Relaxed surfaces of Sc2Rh6P (Fm-3m)

Miller indices refer to the conventional cell with roughly a = 8.2 Å. A slab's termination, or an adsorbate's site, needn't be the most stable one. Unless it was free, the lattice is the bulk crystal's, which may come from another functional.

A (111) slab (2 P, 12 Rh and 4 Sc atoms), relaxed in RPBE:
18
Lattice="5.8646 0 0 -2.9323 5.0789 0 0 0 22.2434" pbc="T T F"
Rh 2.932 0.156 7.51
Rh 1.601 2.462 7.51
Rh 4.263 2.462 7.51
Sc 0 0 7.659
P 0 3.386 8.675
Sc 2.932 1.693 9.85
Rh 0 1.592 10.017
Rh -1.554 4.283 10.017
Rh 1.554 4.283 10.017
Rh 1.378 0.796 12.226
Rh 4.486 0.796 12.226
Rh 2.932 3.487 12.226
Sc 0 3.386 12.393
P 2.932 1.693 13.569
Sc 0 0 14.584
Rh -1.331 2.617 14.734
Rh 1.331 2.617 14.734
Rh 0 4.923 14.734

A (111) slab with CO added as an adsorbate (1 C, 1 O, 2 P, 12 Rh and 4 Sc atoms), relaxed in RPBE with the first 9 atoms held:
20
Lattice="5.8646 0 0 -2.9323 5.0789 0 0 0 22.2434" pbc="T T F"
Rh 2.932 0.156 6.26
Rh 1.601 2.462 6.26
Rh 4.263 2.462 6.26
Sc 0 0 6.409
P 0 3.386 7.425
Sc 2.932 1.693 8.6
Rh 0 1.592 8.767
Rh -1.554 4.283 8.767
Rh 1.554 4.283 8.767
Rh 1.376 0.795 10.994
Rh 4.488 0.795 10.994
Rh 2.932 3.489 10.994
Sc 0 3.386 11.105
P 2.932 1.693 12.315
Sc 0 0.001 13.282
Rh -1.303 2.635 13.458
Rh 1.303 2.635 13.458
Rh 0 4.892 13.459
C 0 3.387 15.004
O 0 3.387 16.189
